Relaxed point defects in CdGaCuS3 (P-4)

Each is one defect in a periodic cell, named by the atoms that it adds and removes. Nearby atoms may have rearranged, and its site needn't be the most stable one. Unless it was free, the lattice is the bulk crystal's, which may come from another functional.

One interstitial Cd atom (Cd17Cu16Ga16S48, charge +2), loosely relaxed in r2SCAN:
97
Lattice="10.9294 0 0 0 10.9294 0 0 0 16.6068" pbc="T T T"
S 1.222 1.557 1.496
S 4.252 9.437 1.524
S 6.779 1.41 1.648
S 9.55 4.164 1.629
S 6.87 6.832 1.622
S 1.24 6.852 1.593
S 9.539 9.629 1.637
S 4.108 4.172 1.654
Cu 2.711 8.162 2.824
Cd 2.744 0.128 2.851
Cu 8.185 0.075 2.883
Ga 5.504 2.844 2.884
Ga 10.879 2.849 2.922
Cu 2.721 5.544 2.882
Cu 8.205 5.501 2.895
Ga 5.636 8.177 2.942
Ga 10.756 8.178 2.874
S 9.548 1.439 4.15
S 6.865 4.149 4.174
S 1.371 4.166 4.167
S 9.518 6.841 4.214
S 4.151 6.872 4.216
S 6.871 9.619 4.19
S 4.207 1.528 4.29
S 1.265 9.472 4.26
Cu 5.521 0.024 5.444
Cu 10.864 0.12 5.44
Cu 10.924 5.497 5.415
Ga 8.201 2.778 5.48
Ga 2.709 2.85 5.515
Cu 5.535 5.44 5.47
Ga 8.206 8.247 5.506
Ga 2.765 8.177 5.615
S 1.391 1.397 6.673
S 6.873 1.389 6.714
S 4.073 4.205 6.729
S 9.539 4.172 6.695
S 1.374 6.804 6.734
S 6.839 6.87 6.707
S 9.559 9.64 6.704
S 4.082 9.656 6.698
Cd 5.469 2.775 8.288
Cd 10.913 2.775 8.283
Cd 10.924 8.241 8.307
Cd 5.47 8.257 8.308
Cd 8.21 0.046 8.395
Cd 2.719 0.068 8.384
Cd 2.732 5.503 8.443
Cd 8.191 5.509 8.375
S 4.121 1.433 9.947
S 6.8 4.129 9.944
S 1.337 9.603 9.946
S 9.589 1.437 9.958
S 1.314 4.114 9.961
S 4.128 6.915 9.962
S 9.578 6.894 9.951
S 6.803 9.605 9.958
Cu 10.921 0.044 11.203
Cu 5.454 0.051 11.209
Ga 2.719 2.769 11.176
Ga 8.186 2.78 11.181
Cu 5.465 5.51 11.197
Cu 10.915 5.513 11.211
Ga 8.184 8.24 11.181
Ga 2.724 8.256 11.182
S 4.098 4.13 12.434
S 1.363 6.886 12.448
S 9.549 9.608 12.448
S 1.354 1.413 12.453
S 6.819 1.42 12.454
S 9.544 4.146 12.459
S 6.822 6.878 12.454
S 4.087 9.613 12.462
Ga 8.184 0.05 13.691
Ga 2.72 0.054 13.694
Cu 5.464 2.788 13.694
Cu 10.908 2.77 13.682
Ga 2.737 5.505 13.664
Ga 8.176 5.509 13.708
Cu 5.458 8.246 13.682
Cu 10.917 8.243 13.676
S 1.375 4.153 14.924
S 4.116 6.828 14.941
S 4.075 1.413 14.96
S 9.528 1.413 14.961
S 6.827 4.153 14.981
S 9.545 6.879 14.954
S 1.338 9.641 14.953
S 6.83 9.615 14.956
Cd 2.65 8.151 16.438
Cd 10.854 0.015 16.54
Cd 5.526 0.129 16.503
Cd 2.783 2.867 16.546
Cd 10.841 5.406 16.485
Cd 8.176 2.769 16.603
Cd 5.47 5.506 16.589
Cd 8.185 8.246 16.574

One interstitial Ga atom (Cd16Cu16Ga17S48, charge +3), relaxed in r2SCAN:
97
Lattice="10.9294 0 0 0 10.9294 0 0 0 16.6068" pbc="T T T"
Cd 10.912 5.466 0.012
Cd 2.731 8.191 0.009
Cd 5.482 10.917 0.014
S 1.344 1.364 1.609
S 6.843 1.353 1.636
S 4.117 4.097 1.608
S 9.545 4.106 1.633
S 1.349 6.828 1.629
S 6.819 6.825 1.622
S 4.111 9.559 1.63
S 9.569 9.564 1.624
Cu 2.731 0.013 2.833
Ga 5.468 2.725 2.814
Ga 10.919 2.734 2.812
Cu 2.73 5.448 2.833
Ga 5.469 8.19 2.846
Ga 10.92 8.197 2.844
Cu 8.167 5.463 2.881
Cu 8.223 10.928 2.883
S 4.11 1.348 4.115
S 9.592 1.39 4.147
S 1.349 4.11 4.112
S 6.8 4.068 4.146
S 4.079 6.814 4.123
S 9.549 6.846 4.129
S 6.841 9.546 4.127
S 1.382 9.574 4.121
Ga 2.727 2.727 5.246
Cu 5.665 5.667 5.179
Cu 10.73 10.725 5.181
Cu 10.909 5.469 5.31
Cu 5.481 10.921 5.311
Ga 8.195 2.728 5.376
Ga 2.73 8.194 5.369
Ga 8.194 8.196 5.402
S 6.906 1.271 6.609
S 9.484 4.188 6.607
S 1.334 6.834 6.603
S 4.129 9.554 6.602
S 6.864 6.819 6.683
S 9.528 9.571 6.682
S 1.488 1.448 6.86
S 3.973 4.008 6.857
Cd 5.859 2.739 8.244
Cd 10.539 2.728 8.249
Ga 2.736 2.726 8.32
Cd 5.501 8.207 8.251
Cd 10.895 8.188 8.251
Cd 8.184 5.5 8.362
Cd 2.719 5.855 8.362
Cd 2.749 10.535 8.363
Cd 8.211 10.893 8.362
S 4.024 1.477 9.786
S 1.45 3.979 9.788
S 9.576 6.86 9.928
S 6.821 9.53 9.929
S 9.559 1.339 10.01
S 6.837 4.121 10.008
S 4.187 6.903 10.005
S 1.283 9.489 10.006
Ga 8.198 2.73 11.246
Ga 2.734 8.194 11.242
Ga 8.198 8.194 11.209
Cu 5.472 5.478 11.259
Cu 10.925 10.911 11.261
Ga 2.737 2.725 11.384
Cu 10.778 5.607 11.352
Cu 5.62 10.78 11.356
S 1.354 1.342 12.503
S 6.817 1.377 12.482
S 4.115 4.115 12.501
S 9.581 4.083 12.481
S 1.389 6.794 12.462
S 6.846 6.84 12.479
S 9.55 9.549 12.48
S 4.08 9.591 12.461
Cu 0.011 2.73 13.74
Cu 5.456 2.728 13.739
Cu 0.004 8.168 13.696
Cu 5.463 8.22 13.699
Ga 2.733 5.471 13.797
Ga 8.202 5.47 13.759
Ga 2.738 10.915 13.797
Ga 8.194 10.919 13.76
S 4.107 1.344 14.999
S 9.562 1.347 14.977
S 1.361 4.114 14.998
S 6.834 4.111 14.976
S 4.107 6.841 14.976
S 9.57 6.817 14.98
S 1.36 9.547 14.974
S 6.828 9.571 14.981
Cd 2.733 2.727 16.603
Cd 8.194 2.726 16.594
Cd 5.471 5.474 16.59
Cd 8.197 8.191 16.6
Cd 10.922 10.909 16.591

One interstitial Ga atom (Cd16Cu16Ga17S48, charge +2, atomic moments summing to 0.8 μB), relaxed in r2SCAN:
97
Lattice="10.9294 0 0 0 10.9294 0 0 0 16.6068" pbc="T T T"
Cd 10.921 5.469 0.005
Cd 2.733 8.196 0.009
Cd 8.198 8.194 0
Cd 5.475 10.922 0.005
S 1.35 1.366 1.622
S 6.837 1.359 1.626
S 4.116 4.095 1.621
S 9.558 4.102 1.626
S 1.352 6.832 1.63
S 6.819 6.826 1.627
S 4.116 9.558 1.629
S 9.575 9.564 1.628
Ga 5.479 2.728 2.836
Ga 10.917 2.733 2.836
Cu 2.729 10.925 2.85
Cu 2.737 5.463 2.851
Cu 8.187 5.463 2.877
Ga 5.473 8.193 2.859
Ga 10.922 8.194 2.859
Cu 8.208 10.928 2.877
S 4.121 1.344 4.114
S 9.574 1.374 4.142
S 1.346 4.115 4.116
S 6.823 4.086 4.142
S 4.093 6.827 4.136
S 9.559 6.836 4.14
S 1.373 9.56 4.135
S 6.838 9.551 4.138
Ga 2.733 2.728 5.261
Cu 5.499 5.495 5.328
Cu 10.918 5.468 5.348
Cu 5.479 10.92 5.344
Cu 10.896 10.893 5.327
Ga 8.197 2.729 5.392
Ga 2.734 8.194 5.391
Ga 8.198 8.194 5.406
S 1.369 1.331 6.649
S 6.89 1.298 6.637
S 4.098 4.127 6.648
S 9.505 4.16 6.637
S 1.359 6.824 6.635
S 4.111 9.564 6.634
S 6.854 6.808 6.662
S 9.542 9.58 6.662
Ga 2.733 2.727 8.304
Cd 5.699 2.725 8.258
Cd 10.694 2.731 8.257
Cd 2.737 5.694 8.347
Cd 5.499 8.199 8.252
Cd 10.896 8.186 8.251
Cd 2.73 10.689 8.348
Cd 8.183 5.495 8.351
Cd 8.211 10.891 8.352
S 9.579 6.852 9.939
S 6.813 9.536 9.94
S 4.127 1.366 9.968
S 9.571 1.353 9.978
S 1.337 4.093 9.967
S 6.821 4.107 9.976
S 4.162 6.879 9.975
S 1.3 9.509 9.974
Ga 8.194 2.729 11.215
Cu 5.469 5.472 11.238
Cu 10.896 5.495 11.244
Ga 2.732 8.194 11.213
Ga 8.196 8.193 11.202
Cu 5.493 10.892 11.245
Cu 10.924 10.915 11.238
Ga 2.731 2.729 11.348
S 1.349 1.346 12.499
S 6.83 1.368 12.47
S 4.112 4.114 12.498
S 9.561 4.089 12.469
S 1.377 6.82 12.464
S 6.838 6.839 12.475
S 9.554 9.55 12.473
S 4.086 9.567 12.466
Cu 5.468 2.726 13.728
Cu 10.925 2.735 13.728
Ga 8.195 5.47 13.747
Cu 0.001 8.182 13.709
Cu 5.462 8.207 13.712
Ga 8.197 10.918 13.747
Ga 2.73 5.477 13.771
Ga 2.731 10.912 13.772
S 4.102 1.343 14.986
S 9.561 1.345 14.979
S 1.364 4.115 14.988
S 6.831 4.115 14.979
S 4.102 6.831 14.984
S 9.562 6.816 14.982
S 1.36 9.558 14.984
S 6.831 9.572 14.983
Cd 2.734 2.73 16.601
Cd 8.197 2.731 16.592
Cd 5.468 5.471 16.602
Cd 10.925 10.921 16.602

S in place of one Cu atom (Cd16Cu15Ga16S49, charge +1), loosely relaxed in r2SCAN:
96
Lattice="10.9294 0 0 0 10.9294 0 0 0 16.6068" pbc="T T T"
Cd 5.455 0.005 0.007
Cd 5.433 5.483 0.039
Cd 8.073 2.815 0.103
Cd 10.884 5.557 0.064
Cd 8.18 8.228 0.052
S 1.351 1.372 1.596
S 4.086 4.081 1.625
S 9.592 4.097 1.639
S 6.812 6.832 1.648
S 4.11 9.559 1.633
S 9.594 9.59 1.627
S 6.777 1.352 1.673
S 1.369 6.866 1.658
Cu 2.724 0.005 2.864
Ga 0.014 2.721 2.889
Ga 5.433 2.728 2.909
Cu 2.736 5.464 2.879
Cu 8.198 5.46 2.878
Ga 0.003 8.222 2.9
Ga 5.459 8.203 2.899
Cu 8.198 10.924 2.881
S 9.569 1.362 4.145
S 1.372 4.089 4.148
S 6.826 4.092 4.147
S 9.568 6.835 4.141
S 4.078 1.361 4.165
S 4.099 6.829 4.153
S 1.376 9.57 4.161
S 6.842 9.554 4.16
Cu 5.47 0.003 5.372
Ga 2.728 2.73 5.441
Ga 8.2 2.726 5.409
Cu 0.001 5.462 5.361
Cu 5.464 5.462 5.374
Ga 2.736 8.192 5.429
Ga 8.204 8.182 5.428
Cu 10.928 10.927 5.378
S 1.384 1.338 6.673
S 6.872 1.337 6.661
S 4.086 4.12 6.673
S 9.551 4.11 6.65
S 1.398 6.783 6.657
S 6.862 6.79 6.668
S 4.085 9.584 6.658
S 9.563 9.558 6.67
Cd 0.009 2.741 8.241
Cd 5.51 2.752 8.232
Cd 0.011 8.15 8.245
Cd 5.47 8.193 8.224
Cd 2.751 0.003 8.324
Cd 2.725 5.442 8.342
Cd 8.224 5.455 8.313
Cd 8.22 10.915 8.312
S 9.638 1.343 9.936
S 4.179 1.382 9.882
S 4.146 6.831 9.901
S 1.352 9.527 9.889
S 6.839 9.519 9.904
S 1.355 4.043 9.954
S 6.881 4.067 9.965
S 9.624 6.777 9.959
Ga 8.168 2.583 11.107
Ga 2.767 8.213 11.105
Ga 8.226 8.172 11.129
Cu 5.476 10.903 11.149
Ga 2.769 2.668 11.157
Cu 0.053 5.431 11.235
Cu 5.476 5.453 11.159
Cu 0.065 10.901 11.197
S 1.465 1.307 12.41
S 4.126 4.085 12.417
S 6.829 6.844 12.41
S 1.411 6.875 12.425
S 4.131 9.535 12.408
S 9.566 9.537 12.421
S 6.807 1.342 12.45
S 9.534 4.158 12.561
Ga 2.848 5.552 13.621
Cu 5.464 2.736 13.7
Cu 0.023 8.212 13.688
Cu 5.457 8.17 13.678
Ga 8.091 10.777 13.65
Ga 2.776 10.909 13.662
Ga 8.105 5.592 13.819
S 10.41 3.17 14.229
S 1.384 9.599 14.948
S 4.114 1.342 14.955
S 6.796 4.145 14.981
S 1.493 4.351 15.023
S 4.13 6.851 14.979
S 9.556 6.883 14.991
S 6.765 9.504 14.982
S 9.235 1.187 15.095
Cd 2.744 2.705 16.57
Cd 2.718 8.219 16.6
Cd 0.021 10.927 16.573

S in place of one Cd atom (Cd15Cu16Ga16S49, charge +1, atomic moments summing to 0.8 μB), loosely relaxed in r2SCAN:
96
Lattice="10.9294 0 0 0 10.9294 0 0 0 16.6068" pbc="T T T"
Cd 8.297 2.683 0.045
Cd 10.928 5.463 0.028
Cd 2.636 8.242 0.047
Cd 2.604 2.639 0.116
Cd 8.318 8.288 0.113
S 6.829 1.353 1.632
S 4.101 4.092 1.606
S 6.823 6.839 1.606
S 4.098 9.58 1.63
S 9.61 4.075 1.666
S 1.315 6.856 1.665
S 1.306 1.293 1.758
S 9.617 9.636 1.751
Cu 2.747 0.028 2.938
Ga 0.038 2.704 2.945
Ga 5.476 2.761 2.864
Cu 2.731 5.463 2.87
Cu 8.195 5.47 2.87
Ga 5.45 8.171 2.863
Ga 10.886 8.228 2.941
Cu 8.184 10.9 2.938
S 4.122 1.398 4.167
S 9.548 1.382 4.206
S 1.375 4.128 4.187
S 6.833 4.105 4.151
S 4.089 6.831 4.151
S 9.551 6.805 4.185
S 6.804 9.535 4.167
S 1.373 9.554 4.2
Cu 5.464 0.001 5.375
Cu 10.928 0.001 5.407
Ga 8.184 2.744 5.447
Ga 2.733 2.759 5.445
Cu 5.461 5.469 5.373
Cu 10.927 5.464 5.418
Ga 2.737 8.193 5.444
Ga 8.192 8.173 5.444
S 6.845 1.339 6.682
S 1.396 1.356 6.681
S 4.094 4.131 6.681
S 9.527 4.124 6.693
S 1.398 6.811 6.691
S 6.831 6.803 6.682
S 4.077 9.597 6.679
S 9.53 9.576 6.681
Cd 0.006 2.743 8.259
Cd 5.473 2.737 8.259
Cd 2.753 5.481 8.343
Cd 8.175 5.46 8.345
Cd 5.454 8.205 8.257
Cd 10.926 8.195 8.26
Cd 8.197 10.922 8.349
Cd 2.736 0.017 8.351
S 4.14 1.394 9.943
S 9.583 1.393 9.937
S 1.351 4.105 9.927
S 9.583 6.831 9.928
S 1.351 9.542 9.936
S 6.793 9.543 9.942
S 6.793 4.084 9.954
S 4.14 6.85 9.953
Ga 2.764 2.779 11.141
Ga 8.166 8.155 11.141
Cu 0.002 0.002 11.171
Cu 5.468 0.006 11.213
Ga 8.195 2.739 11.163
Cu 0.001 5.468 11.196
Cu 5.464 5.465 11.225
Ga 2.743 8.198 11.163
S 1.39 1.405 12.389
S 9.542 9.528 12.388
S 6.837 1.381 12.479
S 4.099 4.11 12.488
S 9.549 4.113 12.454
S 1.387 6.823 12.453
S 6.831 6.824 12.488
S 4.102 9.556 12.476
Ga 2.798 0.107 13.636
Cu 0.064 2.82 13.642
Cu 10.864 8.11 13.643
Ga 8.137 10.823 13.638
Cu 5.456 2.739 13.738
Cu 5.474 8.193 13.74
Ga 2.733 5.468 13.761
Ga 8.198 5.467 13.759
S 9.699 1.283 14.769
S 1.233 9.651 14.768
S 4.064 1.383 15.015
S 1.383 4.108 15.016
S 6.892 4.051 15.022
S 9.547 6.823 15.017
S 4.042 6.879 15.023
S 6.864 9.553 15.015
S 0.018 0.014 15.888
Cd 5.465 0.005 16.597
Cd 5.466 5.461 16.588

S in place of one Ga atom (Cd16Cu16Ga15S49, charge +1), loosely relaxed in r2SCAN:
96
Lattice="10.9294 0 0 0 10.9294 0 0 0 16.6068" pbc="T T T"
Cd 0.026 0.02 0.017
S 6.819 1.363 1.629
S 4.114 4.097 1.636
S 9.537 4.099 1.589
S 1.355 6.863 1.592
S 6.792 6.865 1.611
S 9.581 9.57 1.626
S 1.363 1.395 1.673
S 4.095 9.627 1.668
Ga 5.531 2.796 2.841
Cu 8.194 5.502 2.821
Cu 8.202 0.005 2.877
Ga 10.927 2.802 2.889
Cu 2.682 5.458 2.874
Ga 0.001 8.195 2.859
Ga 5.451 8.226 2.87
Cu 2.745 0.067 2.956
S 9.557 1.39 4.137
S 6.885 4.111 4.131
S 1.256 4.243 4.08
S 9.534 6.845 4.128
S 4.085 6.856 4.123
S 1.353 9.547 4.15
S 6.843 9.554 4.144
S 4.2 1.364 4.228
Cu 10.873 5.469 5.346
Cu 5.542 5.556 5.3
Cu 10.78 10.822 5.346
Ga 8.225 2.738 5.445
Ga 2.734 8.201 5.434
Ga 8.169 8.168 5.444
Cu 5.508 10.89 5.429
S 3.135 2.61 5.657
S 4.337 4.161 6.603
S 1.145 1.099 6.708
S 6.889 1.335 6.684
S 9.525 4.138 6.699
S 1.401 6.788 6.659
S 6.839 6.806 6.701
S 9.497 9.512 6.702
S 4.065 9.584 6.688
Cd 10.928 2.672 8.234
Cd 5.545 2.68 8.333
Cd 2.75 5.416 8.293
Cd 0.027 8.168 8.276
Cd 5.448 8.207 8.284
Cd 2.635 10.919 8.345
Cd 8.188 5.46 8.381
Cd 8.224 10.909 8.378
S 4.093 1.365 9.911
S 1.344 4.063 9.888
S 4.114 6.81 9.914
S 9.587 6.841 9.947
S 6.803 9.54 9.945
S 9.582 1.382 9.96
S 6.812 4.082 9.98
S 1.335 9.503 9.973
Cu 5.451 0.003 11.188
Ga 2.725 2.735 11.161
Ga 8.204 2.72 11.202
Cu 0.009 5.441 11.183
Cu 5.452 5.47 11.217
Ga 2.734 8.161 11.18
Ga 8.193 8.187 11.182
Cu 10.923 10.917 11.203
S 1.367 1.371 12.443
S 4.095 9.545 12.447
S 6.828 1.357 12.461
S 4.079 4.092 12.455
S 9.568 4.089 12.465
S 1.364 6.813 12.46
S 6.827 6.835 12.463
S 9.553 9.55 12.46
Cu 0.007 2.728 13.714
Cu 5.451 2.728 13.69
Ga 2.723 5.459 13.733
Ga 8.198 5.466 13.717
Cu 0.005 8.195 13.706
Cu 5.457 8.195 13.715
Ga 2.729 10.924 13.7
Ga 8.191 10.915 13.725
S 4.088 1.347 14.964
S 9.566 1.335 14.975
S 1.368 4.106 14.991
S 6.82 4.114 14.959
S 4.085 6.822 14.986
S 9.559 6.816 14.971
S 1.363 9.593 14.97
S 6.825 9.576 14.986
Cd 5.456 0.008 16.591
Cd 2.733 2.718 16.601
Cd 8.19 2.726 16.563
Cd 5.464 5.466 16.59
Cd 10.92 5.466 16.6
Cd 2.743 8.244 16.598
Cd 8.21 8.205 16.59

Cu in place of one S atom (Cd16Cu17Ga16S47, charge +1), relaxed in r2SCAN:
96
Lattice="10.9294 0 0 0 10.9294 0 0 0 16.6068" pbc="T T T"
Cd 8.283 8.3 0.007
Cd 0.449 0.424 0.402
S 4.026 4.054 1.546
S 4.2 9.43 1.51
S 6.804 1.36 1.607
S 9.55 4.083 1.605
S 1.337 6.837 1.626
S 6.876 6.806 1.562
S 9.729 9.701 1.569
Cu 2.031 1.554 2.349
Ga 10.879 2.709 2.819
Ga 5.465 2.766 2.781
Cu 2.707 5.439 2.849
Ga 5.511 8.103 2.843
Ga 10.91 8.216 2.847
Cu 8.21 10.897 2.827
Cu 8.188 5.445 2.873
Cu 3.111 10.412 3.162
S 3.906 1.44 3.986
S 9.538 1.351 4.126
S 1.316 4.101 4.132
S 6.789 4.086 4.118
S 4.09 6.796 4.123
S 9.531 6.866 4.121
S 6.81 9.545 4.088
S 1.348 9.522 4.203
Cu 5.301 10.894 5.208
Cu 10.909 0.027 5.378
Ga 8.148 2.71 5.399
Cu 5.457 5.459 5.37
Cu 10.87 5.467 5.363
Ga 8.167 8.218 5.426
Ga 2.639 2.775 5.487
Ga 2.734 8.124 5.456
S 6.742 1.301 6.558
S 1.356 1.342 6.696
S 4.065 4.106 6.659
S 9.482 4.102 6.651
S 1.364 6.75 6.67
S 6.832 6.814 6.66
S 4.05 9.573 6.651
S 9.52 9.595 6.665
Cd 5.459 2.697 8.249
Cd 10.911 8.191 8.249
Cd 8.123 0.023 8.294
Cd 10.882 2.752 8.28
Cd 5.464 8.213 8.268
Cd 2.733 5.444 8.371
Cd 8.173 5.478 8.354
Cd 2.734 10.926 8.365
S 9.533 1.372 9.911
S 1.316 4.087 9.95
S 6.785 4.064 9.92
S 4.11 6.861 9.934
S 9.577 6.854 9.939
S 1.325 9.542 9.924
S 6.795 9.566 9.942
S 4.126 1.377 9.952
Cu 5.477 0.012 11.244
Cu 10.915 0.018 11.174
Ga 2.709 2.722 11.174
Ga 8.178 2.735 11.183
Cu 5.46 5.466 11.183
Cu 10.924 5.488 11.23
Ga 2.712 8.203 11.181
Ga 8.2 8.223 11.18
S 4.078 4.095 12.44
S 6.832 6.843 12.44
S 1.349 1.37 12.453
S 6.87 1.363 12.506
S 9.547 4.092 12.463
S 1.355 6.867 12.498
S 4.07 9.566 12.467
S 9.576 9.578 12.464
Cu 5.46 2.74 13.685
Cu 10.879 2.706 13.724
Ga 2.721 5.452 13.718
Ga 8.194 5.486 13.719
Cu 5.475 8.212 13.688
Ga 2.699 10.922 13.73
Ga 8.282 0.024 13.789
Cu 0.027 8.27 13.768
S 4.083 6.825 14.95
S 4.081 1.372 14.956
S 1.341 4.104 14.975
S 6.826 4.125 14.966
S 9.56 6.836 14.98
S 6.861 9.584 14.967
S 9.683 1.293 15.112
S 1.291 9.735 15.095
Cd 5.481 0.025 16.543
Cd 8.195 2.712 16.538
Cd 2.64 8.169 16.513
Cd 2.582 2.599 16.574
Cd 5.438 5.473 16.573
Cd 10.908 5.469 16.593

Cu in place of one S atom (Cd16Cu17Ga16S47, charge -1), loosely relaxed in r2SCAN:
96
Lattice="10.9294 0 0 0 10.9294 0 0 0 16.6068" pbc="T T T"
Cd 8.277 2.726 0.008
Cd 10.921 5.373 0.044
Cd 8.321 8.3 0.027
Cd 0.595 0.393 0.276
S 3.968 4.053 1.518
S 4.208 9.418 1.516
S 9.747 9.755 1.548
S 6.772 1.378 1.6
S 6.888 6.798 1.563
S 1.329 6.86 1.625
S 9.607 4.034 1.694
Cu 1.974 1.421 2.267
Ga 5.407 2.786 2.762
Ga 5.525 8.101 2.839
Ga 10.899 8.251 2.828
Cu 8.206 10.928 2.825
Cu 8.213 5.418 2.86
Cu 2.702 5.453 2.869
Ga 0.094 2.562 2.961
Cu 3.146 10.406 3.191
S 3.865 1.477 3.974
S 6.745 4.106 4.11
S 4.078 6.826 4.129
S 9.513 6.9 4.114
S 6.799 9.567 4.09
S 9.401 1.367 4.24
S 1.325 9.564 4.197
S 1.29 4.279 4.253
Cu 5.256 0.002 5.173
Cu 10.858 0.053 5.399
Ga 8.049 2.711 5.432
Ga 2.606 2.874 5.431
Cu 5.429 5.477 5.371
Cu 10.786 5.556 5.436
Ga 2.699 8.162 5.438
Ga 8.16 8.236 5.416
S 6.644 1.307 6.621
S 4.038 9.593 6.642
S 1.363 1.376 6.662
S 4.067 4.132 6.686
S 9.423 4.122 6.668
S 1.34 6.837 6.718
S 6.819 6.832 6.653
S 9.498 9.601 6.688
Cd 10.877 2.764 8.224
Cd 5.445 8.226 8.244
Cd 2.714 0.031 8.333
Cd 8.097 0.051 8.285
Cd 5.417 2.735 8.294
Cd 2.704 5.465 8.346
Cd 10.89 8.241 8.291
Cd 8.158 5.503 8.352
S 9.561 1.373 9.883
S 1.318 4.07 9.925
S 6.81 4.069 9.936
S 4.123 6.846 9.909
S 9.572 6.852 9.949
S 6.799 9.55 9.927
S 1.351 9.555 9.938
S 4.11 1.369 9.966
Cu 5.489 0.003 11.226
Cu 10.912 0.015 11.178
Ga 2.708 2.728 11.185
Ga 8.223 2.73 11.175
Cu 5.472 5.474 11.184
Cu 10.92 5.459 11.207
Ga 2.735 8.179 11.169
Ga 8.19 8.216 11.187
S 4.088 4.107 12.428
S 4.106 9.528 12.434
S 1.355 1.367 12.455
S 6.905 1.355 12.462
S 9.572 4.08 12.475
S 1.372 6.826 12.451
S 6.847 6.828 12.458
S 9.571 9.561 12.453
Cu 5.539 2.784 13.636
Ga 2.724 5.444 13.735
Ga 8.218 5.471 13.746
Cu 0.005 8.192 13.716
Cu 5.49 8.204 13.715
Ga 2.737 10.892 13.698
Ga 8.282 0.021 13.791
Cu 10.92 2.709 13.765
S 4.187 1.335 14.806
S 1.412 4.084 15.005
S 6.863 4.106 14.99
S 4.1 6.813 14.958
S 9.594 6.799 15.007
S 1.319 9.625 14.958
S 6.876 9.575 14.984
S 9.673 1.276 15.097
Cd 5.444 0.043 16.537
Cd 2.641 8.179 16.515
Cd 2.596 2.348 16.553
Cd 5.428 5.433 16.599

Cu in place of one S atom (Cd16Cu17Ga16S47, charge -3), loosely relaxed in r2SCAN:
96
Lattice="10.9294 0 0 0 10.9294 0 0 0 16.6068" pbc="T T T"
Cd 5.509 0.035 0.016
Cd 2.691 8.194 0.049
Cd 10.898 10.91 0.012
Cd 2.735 2.74 0.074
Cd 0.103 5.612 0.144
S 9.286 9.624 1.371
S 6.832 1.451 1.6
S 9.586 4.098 1.561
S 6.775 6.839 1.61
S 4.141 9.588 1.609
S 1.352 1.339 1.653
S 4.096 4.18 1.656
S 1.223 7.138 1.752
Cu 2.94 0.146 2.846
Cu 8.165 5.426 2.787
Cu 2.706 5.709 2.787
Cu 8.166 0.015 2.871
Ga 0.031 2.797 2.885
Ga 5.519 2.821 2.905
Ga 5.469 8.234 2.903
Ga 10.58 8.598 3.175
S 1.36 4.275 3.992
S 9.578 1.386 4.121
S 4.254 1.498 4.15
S 6.893 4.134 4.196
S 9.395 6.69 4.191
S 4.092 6.947 4.213
S 6.821 9.549 4.202
S 1.897 10.179 4.684
Cu 10.569 10.367 4.843
Cu 5.479 0.035 5.435
Ga 2.489 2.708 5.417
Cu 5.424 5.467 5.38
Cu 10.905 5.453 5.38
Ga 8.282 2.762 5.473
Ga 8.102 8.041 5.462
Ga 2.895 8.394 5.637
Cu 1.425 0.801 6.154
S 4.032 4.147 6.637
S 1.423 6.891 6.64
S 9.443 9.497 6.643
S 6.906 1.385 6.699
S 9.755 3.954 6.769
S 6.818 6.688 6.787
S 4.255 9.681 6.982
Cd 0.475 2.197 8.036
Cd 5.367 2.732 8.196
Cd 0.03 8.252 8.236
Cd 8.26 0.033 8.347
Cd 8.314 5.306 8.316
Cd 2.71 5.461 8.306
Cd 2.4 0.101 8.371
Cd 5.542 8.137 8.398
S 1.326 3.985 9.847
S 4.113 1.346 9.925
S 9.623 1.411 9.941
S 6.794 4.034 9.91
S 9.6 6.826 9.907
S 4.096 6.787 9.985
S 6.881 9.556 9.986
S 1.309 9.438 10.068
Ga 2.749 2.729 11.126
Ga 8.195 2.694 11.139
Cu 0.02 5.396 11.124
Cu 10.909 0.004 11.218
Cu 5.481 5.409 11.198
Ga 2.711 8.121 11.227
Ga 8.231 8.163 11.175
Cu 5.457 10.916 11.186
S 9.557 4.074 12.428
S 6.85 6.8 12.449
S 4.075 9.543 12.449
S 1.388 1.385 12.453
S 6.825 1.363 12.455
S 4.082 4.074 12.474
S 1.346 6.743 12.484
S 9.565 9.525 12.486
Ga 2.733 0.006 13.718
Cu 5.456 2.71 13.718
Cu 0.027 2.76 13.703
Ga 8.217 5.427 13.709
Cu 5.432 8.144 13.662
Cu 0.012 8.156 13.729
Ga 8.185 10.915 13.701
Ga 2.712 5.416 13.76
S 9.575 1.342 14.918
S 6.739 9.605 14.89
S 4.074 1.358 15.005
S 6.823 4.113 14.968
S 4.06 6.817 14.979
S 9.57 6.753 14.977
S 1.377 9.585 14.967
S 1.342 4.122 15.055
Cd 8.075 8.14 16.455
Cd 8.239 2.722 16.553
Cd 5.44 5.463 16.595
